Relaxed surfaces of La5Ga2PtNi2Si3BrF (R3m)

Miller indices refer to the conventional cell with roughly a = 4.1 Å, c = 67.4 Å. A slab's termination, or an adsorbate's site, needn't be the most stable one. Unless it was free, the lattice is the bulk crystal's, which may come from another functional.

A (0001) slab (1 Br, 1 F, 2 Ga, 5 La, 2 Ni, 1 Pt and 3 Si atoms), relaxed in r2SCAN+rVV10 with the first 8 atoms held:
15
Lattice="4.1484 0 0 -2.0742 3.5926 0 0 0 35.7106" pbc="T T F"
La 0 2.395 13.036
Si 0 0 15.13
Ni 2.074 1.198 15.115
La 0 2.395 17.207
Ni 0 0 19.331
Si 2.074 1.198 19.345
La 0 2.395 21.331
Ga 2.074 1.198 23.578
F 0 0 7.7
La 0 2.395 8.753
Si 2.074 1.198 10.715
Pt 0 0 10.917
Ga 0 0 23.913
La 0 2.395 25.914
Br 2.074 1.198 27.839

A (1 0 -1 10) slab (4 Br, 4 F, 8 Ga, 20 La, 8 Ni, 4 Pt and 12 Si atoms, net moment 0.4 μB), relaxed in r2SCAN+rVV10 with the first 26 atoms held:
60
Lattice="4.1484 0 0 0 25.4701 0 0 0 29.2523" pbc="T T F"
La 0 11.182 12.037
Ga 2.074 13.729 12.037
Pt 0 25.218 12.701
La 2.074 2.172 12.766
Ni 0 4.57 12.846
Ga 0 14.599 12.93
La 2.074 16.876 13.074
Br 0 19.224 13.18
Si 2.074 5.146 13.895
La 0 7.542 13.976
Si 2.074 9.993 14.027
F 0 22.476 14.161
La 2.074 23.78 14.823
Si 0 0.676 14.92
Ni 0 10.543 15.091
La 2.074 12.871 15.207
Ga 0 15.418 15.208
Pt 2.074 1.437 15.871
La 0 3.861 15.937
Ni 2.074 6.259 16.016
Ga 2.074 16.289 16.101
La 0 18.565 16.245
Br 2.074 20.913 16.351
Si 0 6.835 17.066
La 2.074 9.231 17.146
Si 0 11.682 17.198
F 0 19.511 8.031
La 2.074 20.523 8.612
Si 0 22.877 8.663
Ga 0 11.725 8.825
La 2.074 9.445 8.946
Pt 2.074 23.624 9.445
La 0 0.46 9.696
Ga 2.074 12.703 9.692
La 0 15.004 9.932
Br 2.074 17.392 9.874
Ni 2.074 2.881 10.104
Si 0 3.469 10.749
Si 0 8.353 10.866
La 2.074 5.857 10.952
F 2.074 20.723 10.956
La 0 22.137 11.707
Si 2.074 24.448 11.708
Ni 2.074 8.802 11.917
F 2.074 24.149 17.334
La 0 25.429 17.873
Si 2.074 2.388 18.081
Ni 2.074 12.152 18.219
Ga 2.074 17.32 18.384
La 0 14.626 18.46
Pt 0 3.048 18.874
La 2.074 5.511 19.025
Ni 0 7.761 19.255
Ga 0 18.236 19.359
La 2.074 20.356 19.391
Br 0 22.704 19.641
Si 2.074 8.379 20.032
La 0 10.79 20.208
Si 2.074 13.156 20.261
Ni 0 13.457 21.094

A (11-20) slab (5 Br, 5 F, 10 Ga, 25 La, 10 Ni, 5 Pt and 15 Si atoms, net moment 3 μB), relaxed in r2SCAN+rVV10 with the first 15 atoms held:
75
Lattice="7.1852 0 0 2.3951 22.4793 0 0 0 23.9368" pbc="T T F"
La 0 -0.001 11.968
Si 2.395 2.042 11.968
Pt 4.79 2.266 11.968
La 7.185 4.374 11.968
Ni 2.395 6.453 11.968
Si 4.79 6.469 11.968
La 7.185 8.546 11.968
Si 2.395 10.684 11.968
Ni 4.79 10.67 11.968
La 7.185 12.67 11.968
Ga 2.395 14.917 11.968
Ga 4.79 15.266 11.968
La 7.185 17.208 11.968
Br 2.395 19.229 11.968
F 7.185 21.638 11.968
Ga 2.261 14.191 7.553
Ga 4.657 15.142 7.577
La 7.301 16.731 7.618
Br 2.241 19.088 7.587
Si 2.457 2.109 7.67
La 6.748 12.619 7.677
La 7.166 4.375 7.873
Si 4.895 6.616 7.937
Si 2.274 11.272 7.87
Pt 4.814 1.972 8.002
La 7.334 8.653 7.997
La 0.085 0.079 8.058
Ni 2.614 6.553 8.196
Ni 4.521 10.693 8.191
Br 6.086 19.028 9.573
F 8.383 21.649 9.741
Pt 1.266 2.211 9.785
Ga 5.932 14.952 9.801
Ga 8.412 15.165 9.818
La 3.564 17.181 9.753
Si 6.061 2.407 9.941
La 3.586 4.409 9.858
Si 1.165 6.472 9.941
Ni 6.024 6.477 9.906
La 3.59 8.642 9.906
Ni 1.18 10.744 9.864
Si 6.038 10.68 9.934
F 3.825 21.606 9.925
La 3.697 0.011 9.967
La 3.682 12.733 10.075
La 3.682 12.733 13.862
La 3.697 0.011 13.97
Si 6.061 2.407 13.996
Si 1.165 6.472 13.996
Ni 6.024 6.477 14.03
La 3.59 8.642 14.03
Si 6.038 10.68 14.003
F 3.825 21.606 14.012
La 3.586 4.409 14.079
Ni 1.18 10.744 14.072
Ga 5.932 14.952 14.135
Ga 8.412 15.165 14.119
Pt 1.266 2.211 14.152
La 3.564 17.181 14.183
F 8.383 21.649 14.196
Br 6.086 19.028 14.363
Ni 2.614 6.553 15.741
Ni 4.521 10.693 15.745
La 0.085 0.079 15.878
Pt 4.814 1.972 15.935
La 7.334 8.653 15.94
Si 4.895 6.616 16
La 7.166 4.375 16.064
Si 2.274 11.272 16.067
Si 2.457 2.109 16.267
La 6.748 12.619 16.26
La 7.301 16.731 16.319
Br 2.241 19.088 16.35
Ga 2.261 14.191 16.384
Ga 4.657 15.142 16.36

A (0 1 -1 11) slab (4 Br, 4 F, 8 Ga, 20 La, 8 Ni, 4 Pt and 12 Si atoms, net moment 0.9 μB), relaxed in r2SCAN+rVV10 with the first 26 atoms held:
60
Lattice="4.1484 0 0 2.0742 26.0546 0 0 0 28.8744" pbc="T T F"
La 4.148 20.639 11.85
Si 2.074 18.32 11.879
Ga 2.074 23.484 12.129
Ni 4.148 12.853 12.84
La 2.074 15.264 12.864
Ni 4.148 17.702 12.905
Br 2.074 1.454 13.1
F 4.148 4.138 13.284
Si 2.074 7.231 13.709
La 4.148 9.849 13.855
Si 2.074 12.261 13.881
Ga 2.074 21.972 14.019
La 4.148 24.554 14.144
La 2.074 4.258 14.743
Pt 4.148 6.818 14.855
La 2.074 18.822 14.949
Si 4.148 16.504 14.979
Ga 4.148 21.667 15.229
Ni 2.074 11.037 15.939
La 4.148 13.448 15.964
Ni 2.074 15.886 16.005
Br 2.074 25.692 16.199
F 2.074 2.322 16.384
Si 4.148 5.415 16.808
La 2.074 8.032 16.955
Si 4.148 10.445 16.98
La 2.074 1.678 7.57
Ga 2.074 25.617 7.615
La 2.074 22.333 8.781
Si 4.148 20.056 8.927
Ga 4.148 25.109 8.883
Br 4.148 3.159 9.368
Ni 2.074 19.41 9.749
La 4.148 17.118 9.903
Ni 2.074 14.616 10.125
Si 4.148 9.144 10.775
Si 4.148 14.038 10.799
La 4.148 0.313 10.9
La 2.074 11.662 10.854
Ga 4.148 23.75 10.873
F 2.074 4.929 11.16
La 4.148 5.922 11.62
Pt 2.074 8.456 11.59
Ga 4.148 20.261 17.308
La 2.074 22.659 17.392
La 4.148 2.512 17.766
Pt 2.074 5.082 18.038
Si 2.074 14.621 18.031
La 4.148 16.936 18.069
Ga 2.074 19.313 18.138
Ni 4.148 14.057 18.709
La 2.074 11.598 18.959
Ni 4.148 9.313 19.098
F 4.148 0.461 19.44
Br 4.148 23.95 19.374
Si 2.074 3.621 19.886
Si 2.074 8.645 19.881
La 4.148 6.267 20.031
La 2.074 0.833 20.602
Pt 4.148 3.16 20.927

A (10-17) slab (4 Br, 4 F, 8 Ga, 20 La, 8 Ni, 4 Pt and 12 Si atoms, net moment 0.2 μB), relaxed in r2SCAN+rVV10 with the first 23 atoms held:
60
Lattice="4.1484 0 0 -2.0742 23.9914 0 0 0 28.7535" pbc="T T F"
Si 0 1.877 12.303
La 2.074 18.97 12.319
Ga 2.074 11.375 12.595
La 2.074 4.241 12.699
Si 0 21.302 12.728
La 0 13.613 13.039
Si 0 6.663 13.074
Br 2.074 15.925 13.455
Pt 2.074 21.93 13.771
La 2.074 0.333 14.157
Ni 2.074 7.068 14.201
Ni 0 2.699 14.552
La 0 9.361 14.624
F 2.074 19.019 14.857
Ga 2.074 11.885 14.961
Si 2.074 3.132 15.669
La 0 20.225 15.685
Ga 0 12.63 15.961
La 0 5.497 16.065
Si 2.074 22.557 16.094
Si 2.074 7.919 16.44
La 2.074 14.868 16.405
Br 0 17.181 16.821
La 0 6.834 7.906
Ni 0 0.64 8.219
Ga 2.074 9.051 8.157
F 2.074 16.857 8.332
Si 2.074 0.827 9.079
Ga 0 9.958 9.074
La 0 17.769 9.068
La 0 3.089 9.494
Si 2.074 20.095 9.451
Si 2.074 5.589 9.716
La 2.074 12.187 9.664
Br 0 14.553 9.934
Pt 0 20.668 10.371
La 2.074 23.067 10.721
Ni 0 5.815 10.817
Ni 2.074 1.509 11.248
La 2.074 8.148 11.324
F 0 17.647 11.424
Ga 0 10.638 11.523
Pt 0 23.148 17.203
La 0 1.558 17.469
Ni 0 8.327 17.539
Ni 2.074 3.925 17.924
La 2.074 10.707 18.063
F 0 20.258 18.247
Ga 0 13.372 18.359
La 2.074 21.464 18.938
Si 0 4.333 19.011
La 2.074 6.797 19.295
Ga 2.074 14.144 19.452
Si 0 23.886 19.464
Si 0 9.088 19.705
La 0 16.243 19.759
Pt 0 0.383 20.407
Br 2.074 18.527 20.354
La 2.074 2.74 20.572
Ni 2.074 9.328 20.555

A (11-23) slab (5 Br, 5 F, 10 Ga, 25 La, 10 Ni, 5 Pt and 15 Si atoms, net moment 2.5 μB), relaxed in r2SCAN+rVV10 with the first 29 atoms held:
75
Lattice="7.1852 0 0 -1.1975 22.5748 0 0 0 25.7458" pbc="T T F"
Ni 4.79 10.243 10.943
Si 2.395 10.258 10.944
La 0 12.235 11.127
Ga 2.395 14.473 11.333
Ga 4.79 14.82 11.365
La 0 16.754 11.544
Br 2.395 18.767 11.73
F 0 21.165 11.951
La 2.395 22.002 12.028
Si 5.988 1.462 12.216
Pt 1.198 1.684 12.236
La 3.593 3.784 12.43
Si 1.198 5.87 12.622
Ni 5.988 5.854 12.621
La 3.593 7.938 12.813
Ni 1.198 10.053 13.008
Si 5.988 10.067 13.01
La 3.593 12.045 13.192
Ga 5.988 14.282 13.399
Ga 1.198 14.63 13.431
La 3.593 16.563 13.609
Br 5.988 18.576 13.795
F 3.593 20.975 14.016
La 5.988 21.812 14.093
Si 2.395 1.271 14.281
Pt 4.79 1.494 14.302
La 0 3.594 14.495
Ni 2.395 5.664 14.686
Si 4.79 5.679 14.688
Si 6.015 1.949 7.857
La 3.541 0.096 8.114
Pt 1.162 1.946 8.303
La 3.578 4.157 8.325
Si 1.263 6.32 8.616
La 3.639 8.339 8.826
Ni 6.165 6.241 8.86
Si 5.859 10.608 8.946
La 3.393 12.448 8.974
Ga 5.908 14.449 9.055
Ni 0.951 10.309 9.197
Ga 1.155 14.93 9.157
F 0.862 21.228 9.153
La 3.654 16.645 9.352
Br 5.766 18.84 9.636
F 3.626 21.423 9.817
Pt 4.892 1.9 10.035
La -1.17 22.156 10.005
Si 2.482 1.927 10.262
La -0.007 3.987 10.331
Ni 2.417 6.042 10.568
Si 4.74 6.039 10.608
La -0.026 8.166 10.782
La -0.02 7.833 14.895
Si 2.44 9.843 15.022
La 0.103 11.911 15.017
Ni 4.769 9.92 15.11
F 0.47 20.624 15.294
Ga 2.341 14.072 15.554
Ga 4.823 14.272 15.562
La -0.011 16.28 15.849
La 2.326 21.728 16.006
Pt 1.089 1.337 16.225
Br 2.539 18.101 16.232
Ni 6.223 5.583 16.426
Si 5.901 1.194 16.456
La 3.541 3.348 16.502
Si 1.303 5.643 16.656
La 3.751 7.668 16.79
Ni 0.941 9.697 16.776
Si 5.886 10.288 17.129
La 3.116 11.52 17.467
Ga 5.852 13.016 17.691
Ga 1.049 13.968 17.788
La 3.702 15.558 17.935
Br 5.854 17.626 18.206

A (1 0 -1 10) slab (4 Br, 4 F, 8 Ga, 20 La, 8 Ni, 4 Pt and 12 Si atoms, net moment 0.6 μB), relaxed in r2SCAN+rVV10 with the first 24 atoms held:
60
Lattice="4.1484 0 0 0 25.4701 0 0 0 28.1886" pbc="T T F"
Ni 2.074 8.854 11.92
La 0 11.182 12.037
Ga 2.074 13.729 12.037
Pt 0 25.218 12.701
La 2.074 2.172 12.766
Ni 0 4.57 12.846
Ga 0 14.599 12.93
La 2.074 16.876 13.074
Br 0 19.224 13.18
Si 2.074 5.146 13.895
La 0 7.542 13.976
Si 2.074 9.993 14.027
F 0 22.476 14.161
La 2.074 23.78 14.823
Si 0 0.676 14.92
Ni 0 10.543 15.091
La 2.074 12.871 15.207
Ga 0 15.418 15.208
Pt 2.074 1.437 15.871
La 0 3.861 15.937
Ni 2.074 6.259 16.016
Ga 2.074 16.289 16.101
La 0 18.565 16.245
Br 2.074 20.913 16.351
F 0 19.498 8.044
La 2.074 20.502 8.624
Si 0 22.864 8.668
La 2.074 9.278 8.836
Ga 0 11.615 8.843
Ni 0 7.061 9.183
Pt 2.074 23.61 9.448
La 0 0.449 9.692
Ga 2.074 12.669 9.656
La 0 14.94 9.903
Br 2.074 17.358 9.873
Ni 2.074 2.841 10.103
Si 0 3.47 10.735
La 2.074 5.861 10.877
Si 0 8.418 10.939
F 2.074 20.711 10.965
La 0 22.136 11.71
Si 2.074 24.443 11.709
La 2.074 9.159 17.03
Si 0 6.789 17.088
Si 0 11.647 17.179
F 2.074 24.156 17.33
La 0 25.446 17.868
Ni 2.074 11.994 18.039
Si 2.074 2.412 18.067
Ga 2.074 17.35 18.382
La 0 14.701 18.451
Pt 0 3.019 18.894
La 2.074 5.497 19.066
Ni 0 7.744 19.222
Ga 0 18.262 19.355
La 2.074 20.383 19.391
Br 0 22.727 19.661
Si 2.074 8.393 19.984
Si 2.074 13.032 19.967
La 0 10.713 20.211

A (10-11) slab (3 Br, 3 F, 6 Ga, 15 La, 6 Ni, 3 Pt and 9 Si atoms, net moment 0.3 μB), relaxed in r2SCAN+rVV10 with the first 17 atoms held:
45
Lattice="4.1484 0 0 -2.0742 22.5112 0 0 0 26.2373" pbc="T T F"
Pt 0 2.39 11.242
F 2.074 21.799 11.408
La 2.074 17.374 11.643
La 2.074 12.843 11.885
La 2.074 8.725 12.104
La 2.074 4.559 12.326
La 2.074 0.191 12.559
Br 0 19.457 12.731
Ga 0 15.151 12.961
Si 0 10.924 13.186
Ni 0 6.699 13.411
Si 0 2.294 13.646
Ga 2.074 15.563 14.138
Ni 2.074 10.973 14.383
Si 2.074 6.778 14.606
Pt 2.074 2.581 14.83
F 0 21.99 14.995
La 0 16.989 8.191
F 0 21.739 8.268
La 0 12.565 8.632
La 0 8.462 8.725
La 0 4.441 9.015
Br 2.074 19.173 9
La 0 0.034 9.107
Ga 2.074 14.977 9.095
Si 2.074 10.554 9.626
Si 2.074 2.219 9.979
Ni 2.074 6.503 9.971
Ga 0 15.228 10.526
Ni 0 10.809 10.773
Si 0 6.622 11.071
La 0 8.834 15.088
La 0 17.563 15.404
La 0 12.709 15.663
La 0 0.404 16.017
La 0 4.801 16.095
Br 2.074 19.681 16.331
Ga 2.074 15.276 16.611
Si 2.074 10.36 16.822
Ni 2.074 7.984 17.095
Si 2.074 2.637 17.218
Ni 0 9.697 17.541
Si 0 7.491 17.841
Ga 0 15.244 17.76
Pt 0 2.307 18.165

A (01-12) slab (3 Br, 3 F, 6 Ga, 15 La, 6 Ni, 3 Pt and 9 Si atoms, net moment 1 μB), relaxed in r2SCAN+rVV10 with the first 28 atoms held:
45
Lattice="4.1484 0 0 0 22.6065 0 0 0 31.2088" pbc="T T F"
F 2.074 21.136 12.343
Si 0 10.117 12.373
Ga 0 14.326 12.821
Si 2.074 5.798 13.117
Br 0 18.614 13.278
Ni 2.074 9.975 13.562
La 0 21.845 13.622
Ga 2.074 14.546 14.049
La 0 3.589 14.086
La 0 7.736 14.528
Si 2.074 1.142 15.03
La 0 11.837 14.965
La 0 16.35 15.446
Ni 2.074 5.529 15.497
Si 2.074 9.736 15.945
F 0 20.755 15.915
Pt 0 1.238 16.244
Ga 2.074 13.945 16.394
Si 0 5.417 16.689
Br 2.074 18.233 16.85
Ni 0 9.595 17.134
La 2.074 21.464 17.195
Ga 0 14.165 17.621
La 2.074 3.208 17.658
La 2.074 7.356 18.1
Si 0 0.762 18.602
La 2.074 15.969 19.018
Ni 0 5.148 19.069
La 0 12.355 7.944
Si 2.074 10.538 9.067
Ga 2.074 14.338 9.088
Ni 0 10.207 10.046
Ga 0 14.824 10.295
La 2.074 8.205 11.076
La 2.074 12.253 11.557
La 2.074 16.594 11.832
Ni 0 6.025 12.295
F 2.074 20.373 19.49
Pt 2.074 0.909 19.886
Si 2.074 4.941 20.064
Br 0 17.774 20.495
La 0 21.145 20.657
La 0 2.767 21.209
Si 2.074 0.487 22.225
Pt 0 0.134 23.093
